Relaxed structures from a DFT study of gaseous Zn(Me-amd); name: (N,N'-dimethylacetamidinato)zinc

They can include metastable forms and fragments. An ion may have rearranged or come apart. Learned potentials proposed many of the starting structures.

The neutral form of Zn(Me-amd) (4 C, 9 H, 2 N and 1 Zn atoms, doublet), relaxed in ωB97X-D3(BJ):
16
pbc="F F F"
Zn -1.487 -2.189 -0.214
C -1.957 0.778 1.296
N -1.316 -0.266 0.533
C -0.111 -0.149 -0.009
C 0.754 1.08 0.096
N 0.284 -1.231 -0.67
C 1.564 -1.311 -1.333
H -2.125 1.7 0.709
H -1.393 1.055 2.207
H -2.944 0.421 1.625
H 0.974 1.467 -0.911
H 0.281 1.875 0.684
H 1.717 0.82 0.561
H 1.659 -2.297 -1.811
H 2.416 -1.203 -0.635
H 1.685 -0.55 -2.126

The cation of Zn(Me-amd) (4 C, 9 H, 2 N and 1 Zn atoms, charge +1, singlet), relaxed in ωB97X-D3(BJ):
16
pbc="F F F"
Zn -1.377 -2.04 -0.188
C -1.999 0.78 1.304
N -1.313 -0.249 0.54
C -0.1 -0.134 -0.006
C 0.755 1.091 0.094
N 0.305 -1.224 -0.668
C 1.585 -1.349 -1.343
H -2.176 1.684 0.7
H -1.436 1.053 2.211
H -2.975 0.393 1.621
H 0.961 1.475 -0.917
H 0.28 1.879 0.688
H 1.722 0.827 0.549
H 1.644 -2.336 -1.817
H 2.425 -1.262 -0.636
H 1.701 -0.588 -2.132

The anion of Zn(Me-amd) (4 C, 9 H, 2 N and 1 Zn atoms, charge -1, singlet), relaxed in ωB97X-D3(BJ):
16
pbc="F F F"
Zn 1.355 -3.091 0.164
C -1.449 -1.811 0.137
N -0.056 -1.429 0.088
C 0.17 -0.111 0.003
C 1.639 0.287 -0.047
N -0.79 0.781 -0.035
C -0.418 2.174 -0.126
H -2.01 -1.478 -0.759
H -1.978 -1.369 1.005
H -1.522 -2.913 0.206
H 1.894 0.949 0.798
H 2.291 -0.597 -0.005
H 1.863 0.843 -0.972
H -1.332 2.794 -0.147
H 0.156 2.431 -1.043
H 0.188 2.539 0.733
